Relaxed crystal structures

Ca2ScP2F (P-3m1), relaxed in r2SCAN:
{"group": "P-3m1", "cell": {"a": 3.929, "c": 8.983}, "sites": [["Sc", "1a", 0, 0, 0], ["P", "2d", "1/3", "2/3", 0.1655], ["Ca", "2d", "2/3", "1/3", 0.336], ["F", "1b", 0, 0, 0.5]]}

K2Hf2P3F (R-3m), relaxed in r2SCAN:
{"group": "R-3m", "cell": {"a": 3.776, "c": 41.251}, "sites": [["P", "3a", 0, 0, 0], ["F", "3b", 0, 0, 0.5], ["K", "6c", 0, 0, 0.1294], ["P", "6c", 0, 0, 0.2613], ["Hf", "6c", 0, 0, 0.3725]]}

Rb2Th2P3F (R-3m), relaxed in r2SCAN:
{"group": "R-3m", "cell": {"a": 4.253, "c": 43.135}, "sites": [["P", "3a", 0, 0, 0], ["F", "3b", 0, 0, 0.5], ["Rb", "6c", 0, 0, 0.1316], ["P", "6c", 0, 0, 0.2594], ["Th", "6c", 0, 0, 0.3754]]}

K2Th2P3F (R-3m), relaxed in r2SCAN:
{"group": "R-3m", "cell": {"a": 4.224, "c": 41.278}, "sites": [["P", "3a", 0, 0, 0], ["F", "3b", 0, 0, 0.5], ["K", "6c", 0, 0, 0.1336], ["P", "6c", 0, 0, 0.2554], ["Th", "6c", 0, 0, 0.3776]]}

Na2Th2P3F (R3m), relaxed in r2SCAN:
{"group": "R3m", "cell": {"a": 4.202, "c": 39.255}, "sites": [["P", "3a", 0, 0, 0], ["Th", "3a", 0, 0, 0.7116], ["P", "3a", 0, 0, 0.4155], ["Na", "3a", 0, 0, 0.1249], ["F", "3a", 0, 0, 0.1787], ["Na", "3a", 0, 0, 0.8653], ["P", "3a", 0, 0, 0.5844], ["Th", "3a", 0, 0, 0.285]]}

K2Th2P3F (R3m), relaxed in r2SCAN:
{"group": "R3m", "cell": {"a": 4.255, "c": 43.552}, "sites": [["P", "3a", 0, 0, 0], ["Th", "3a", 0, 0, 0.707], ["P", "3a", 0, 0, 0.4064], ["K", "3a", 0, 0, 0.1227], ["F", "3a", 0, 0, 0.1784], ["K", "3a", 0, 0, 0.8701], ["P", "3a", 0, 0, 0.5935], ["Th", "3a", 0, 0, 0.2905]]}

K2Th2P3F (P-6m2), relaxed in r2SCAN:
{"group": "P-6m2", "cell": {"a": 4.189, "c": 14.393}, "sites": [["P", "1a", 0, 0, 0], ["Th", "2h", "1/3", "2/3", 0.134], ["P", "2i", "2/3", "1/3", 0.2313], ["K", "2g", 0, 0, 0.3921], ["F", "1d", "1/3", "2/3", 0.5]]}

KTh2P3 (P-3m1), relaxed in r2SCAN:
{"group": "P-3m1", "cell": {"a": 4.266, "c": 10.965}, "sites": [["P", "1a", 0, 0, 0], ["Th", "2d", "1/3", "2/3", 0.165], ["P", "2d", "2/3", "1/3", 0.2896], ["K", "1b", 0, 0, 0.5]]}
